Relaxed structures: Fm-3m BaF2(110) on I41/amd ScVO4(100)

3 cells of BaF2(110) on 2 of ScVO4(100), with [001] along [001]; the film is strained by +3.8% and −0.6% in the plane and −1.1% along its normal. The learned potential PET-MAD placed the film on the substrate, for up to three pairs of terminations. DFT then relaxed up to 6 Å on each side of the interface, with the rest of the substrate held and the rest of the film rigid, and the same atoms of each slab alone.

The interface (27 Ba, 54 F, 96 O, 24 Sc and 24 V atoms), relaxed in r2SCAN+rVV10:
225
Lattice="6.1175 0 0 0 13.5497 0 0 0 51.84" pbc="T T F"
O 5.814 -0.001 6.735
O 4.899 3.384 6.732
O 5.814 6.774 6.735
O 4.899 10.158 6.732
O 3.472 1.291 7.834
O 1.122 2.09 7.832
O 1.123 4.68 7.828
O 3.473 5.478 7.83
O 3.472 8.066 7.834
O 1.122 8.865 7.832
O 1.123 11.454 7.828
O 3.473 12.252 7.83
V 6.099 3.385 7.879
V 4.614 6.772 7.882
V 6.099 10.16 7.879
V 4.614 13.546 7.882
Sc 3.128 3.385 8.055
Sc 1.468 6.772 8.052
Sc 3.128 10.159 8.055
Sc 1.468 13.546 8.052
O 5.047 3.386 9.262
O 5.665 6.769 9.265
O 5.047 10.161 9.262
O 5.665 13.544 9.265
O 2.638 3.387 10.049
O 2.638 10.162 10.049
O 1.953 6.771 10.051
O 1.953 13.546 10.051
Sc 6.102 -0.001 11.328
Sc 4.611 3.388 11.326
Sc 6.102 6.774 11.328
Sc 4.611 10.163 11.326
V 3.06 0 11.353
O 4.147 1.305 11.351
O 0.444 2.082 11.352
V 1.531 3.386 11.352
O 0.441 4.69 11.354
O 4.147 5.47 11.356
V 3.06 6.775 11.353
O 4.147 8.08 11.351
O 0.444 8.857 11.352
V 1.531 10.161 11.352
O 0.441 11.465 11.354
O 4.147 12.244 11.356
O 1.966 0 12.65
O 2.622 3.387 12.65
O 1.966 6.775 12.65
O 2.622 10.162 12.65
O 5.681 0 13.42
O 5.025 3.387 13.42
O 5.681 6.775 13.42
O 5.025 10.162 13.42
Sc 1.529 0 14.729
V 4.588 0 14.729
O 3.495 1.309 14.729
O 1.093 2.079 14.729
V 0 3.387 14.729
Sc 3.059 3.387 14.729
O 1.093 4.696 14.729
O 3.495 5.466 14.729
Sc 1.529 6.775 14.729
V 4.588 6.775 14.729
O 3.495 8.084 14.729
O 1.093 8.854 14.729
V 0 10.162 14.729
Sc 3.059 10.162 14.729
O 1.093 11.471 14.729
O 3.495 12.241 14.729
O 5.681 0 16.037
O 5.025 3.387 16.037
O 5.681 6.775 16.037
O 5.025 10.162 16.037
O 1.966 0 16.807
O 2.622 3.387 16.807
O 1.966 6.775 16.807
O 2.622 10.162 16.807
Sc 0 0 18.116
V 3.059 0 18.116
O 4.152 1.309 18.116
O 0.436 2.079 18.116
V 1.529 3.387 18.116
Sc 4.588 3.387 18.116
O 0.436 4.696 18.116
O 4.152 5.466 18.116
Sc 0 6.775 18.116
V 3.059 6.775 18.116
O 4.152 8.084 18.116
O 0.436 8.854 18.116
V 1.529 10.162 18.116
Sc 4.588 10.162 18.116
O 0.436 11.471 18.116
O 4.152 12.241 18.116
O 1.966 0 19.424
O 2.622 3.387 19.424
O 1.966 6.775 19.424
O 2.622 10.162 19.424
O 5.681 0 20.195
O 5.025 3.387 20.195
O 5.681 6.775 20.195
O 5.025 10.162 20.195
O 3.518 1.295 21.538
O 1.117 2.063 21.458
V 0.036 3.369 21.464
Sc 3.083 3.379 21.462
O 1.093 4.684 21.47
O 3.514 5.443 21.473
Sc 1.475 6.81 21.46
V 4.567 6.775 21.484
O 3.493 8.092 21.471
O 1.08 8.878 21.495
Sc 3.054 10.165 21.508
V 6.105 10.187 21.525
O 1.093 11.495 21.498
V 4.626 13.547 21.519
O 3.512 12.254 21.55
Sc 1.593 13.528 21.585
O 5.738 0.016 22.817
O 5.052 3.336 22.776
O 5.669 6.775 22.776
O 5.071 10.194 22.864
O 2.591 3.343 23.525
O 1.97 6.792 23.454
O 2.575 10.204 23.547
O 1.954 0.015 23.765
Sc 4.577 3.426 24.713
O 4.134 5.444 24.683
V 3.063 6.777 24.752
O 4.142 8.102 24.808
O 4.247 1.334 24.882
V 1.598 3.414 24.906
O 0.388 4.641 24.94
Sc 6.098 6.773 24.853
O 0.446 8.85 24.946
V 1.584 10.144 24.907
Sc 6.11 13.548 24.919
V 3.139 0.02 25.024
O 4.227 12.246 24.957
Sc 4.664 10.129 25.107
O 0.531 11.5 25.132
O 0.538 2.092 25.172
O 1.938 6.694 25.991
O 2.798 3.452 26.103
O 2.683 10.099 26.181
O 2.277 0.072 26.454
F 5.406 6.641 26.738
F 5.723 0.111 26.942
F 5.209 10.085 27.061
Ba 1.263 2.195 28.086
Ba 1.129 11.604 28.052
Ba 1.206 7.107 28.341
F 1.704 4.652 28.874
F 1.565 9.382 29.282
F 1.038 0.188 29.544
F 5.666 2.607 29.944
F 2.905 11.638 30.038
Ba 4.375 0.207 30.132
F 2.892 2.38 30.076
Ba 4.118 4.736 30.147
Ba 4.173 9.324 30.091
F 5.652 11.453 30.108
F 5.591 6.978 30.174
F 2.869 7.006 30.291
F 2.76 0.242 32.22
Ba 1.185 2.453 32.18
F 2.65 4.714 32.246
F 5.755 4.721 32.208
F 2.694 9.305 32.244
F 5.759 9.28 32.211
Ba 1.214 11.546 32.154
F 5.796 0.25 32.261
Ba 1.147 7.042 32.272
Ba 4.238 0.237 34.38
F 2.735 2.494 34.38
F 5.74 2.496 34.38
Ba 4.238 4.753 34.38
F 2.735 7.01 34.38
F 5.74 7.013 34.38
Ba 4.238 9.27 34.38
F 2.735 11.527 34.38
F 5.74 11.529 34.38
F 2.681 0.238 36.532
F 5.793 0.235 36.532
Ba 1.179 2.495 36.532
F 2.681 4.754 36.532
F 5.793 4.752 36.532
Ba 1.179 7.011 36.532
F 2.681 9.271 36.532
F 5.793 9.269 36.532
Ba 1.179 11.528 36.532
Ba 4.238 0.237 38.684
F 2.735 2.494 38.684
F 5.74 2.496 38.684
Ba 4.238 4.753 38.684
F 2.735 7.01 38.684
F 5.74 7.013 38.684
Ba 4.238 9.27 38.684
F 2.735 11.527 38.684
F 5.74 11.529 38.684
Ba 1.179 2.495 40.823
Ba 1.179 7.012 40.823
Ba 1.179 11.528 40.823
F 2.688 0.235 40.858
F 5.792 0.234 40.857
F 2.688 4.751 40.858
F 5.792 4.751 40.857
F 2.688 9.268 40.858
F 5.792 9.267 40.857
F 2.724 2.49 42.998
F 5.752 2.491 42.999
F 2.724 7.007 42.998
F 5.752 7.008 42.999
F 2.724 11.523 42.998
F 5.752 11.524 42.999
Ba 4.238 0.232 43.075
Ba 4.238 4.749 43.075
Ba 4.238 9.265 43.075
Ba 1.179 2.486 45.015
Ba 1.179 7.002 45.015
Ba 1.179 11.519 45.015
F 2.562 0.228 45.084
F 5.913 0.228 45.086
F 2.562 4.745 45.084
F 5.913 4.745 45.086
F 2.562 9.261 45.084
F 5.913 9.261 45.086

The strained slab of Fm-3m BaF2(110) alone (27 Ba and 54 F atoms), relaxed in r2SCAN+rVV10:
81
Lattice="6.1175 0 0 0 13.5497 0 0 0 30.24" pbc="T T F"
F 2.572 0.239 6.585
F 5.895 0.237 6.584
Ba 1.175 2.495 6.639
F 2.573 4.755 6.584
F 5.897 4.755 6.586
Ba 1.175 7.012 6.639
F 2.573 9.273 6.585
F 5.896 9.271 6.583
Ba 1.177 11.529 6.638
Ba 4.234 0.239 8.596
Ba 4.233 4.755 8.595
Ba 4.234 9.273 8.595
F 2.722 2.497 8.662
F 5.745 2.496 8.662
F 2.722 7.014 8.662
F 5.745 7.014 8.662
F 2.724 11.531 8.662
F 5.747 11.529 8.662
F 2.677 0.241 10.808
F 5.789 0.24 10.808
Ba 1.175 2.5 10.835
F 2.677 4.757 10.808
F 5.789 4.758 10.808
Ba 1.173 7.017 10.835
F 2.678 9.274 10.807
F 5.791 9.273 10.809
Ba 1.175 11.533 10.835
Ba 4.233 0.242 12.97
F 2.73 2.5 12.97
F 5.735 2.502 12.97
Ba 4.233 4.759 12.97
F 2.73 7.016 12.97
F 5.735 7.018 12.97
Ba 4.233 9.276 12.97
F 2.73 11.533 12.97
F 5.735 11.535 12.97
F 2.676 0.244 15.122
F 5.789 0.241 15.122
Ba 1.174 2.501 15.122
F 2.676 4.76 15.122
F 5.789 4.758 15.122
Ba 1.174 7.017 15.122
F 2.676 9.277 15.122
F 5.789 9.274 15.122
Ba 1.174 11.534 15.122
Ba 4.233 0.242 17.274
F 2.73 2.5 17.274
F 5.735 2.502 17.274
Ba 4.233 4.759 17.274
F 2.73 7.016 17.274
F 5.735 7.018 17.274
Ba 4.233 9.276 17.274
F 2.73 11.533 17.274
F 5.735 11.535 17.274
F 2.684 0.241 19.449
F 5.787 0.24 19.448
Ba 1.174 2.501 19.413
F 2.684 4.757 19.449
F 5.787 4.756 19.448
Ba 1.174 7.018 19.413
F 2.684 9.274 19.449
F 5.787 9.273 19.448
Ba 1.174 11.534 19.413
F 2.72 2.496 21.588
F 5.747 2.497 21.589
F 2.72 7.013 21.588
F 5.747 7.014 21.589
F 2.72 11.529 21.588
F 5.747 11.53 21.589
Ba 4.234 0.238 21.665
Ba 4.234 4.755 21.665
Ba 4.234 9.271 21.665
Ba 1.175 2.492 23.605
Ba 1.175 7.008 23.605
Ba 1.175 11.525 23.605
F 2.557 0.234 23.674
F 5.908 0.234 23.676
F 2.557 4.751 23.674
F 5.908 4.75 23.676
F 2.557 9.267 23.674
F 5.908 9.267 23.676
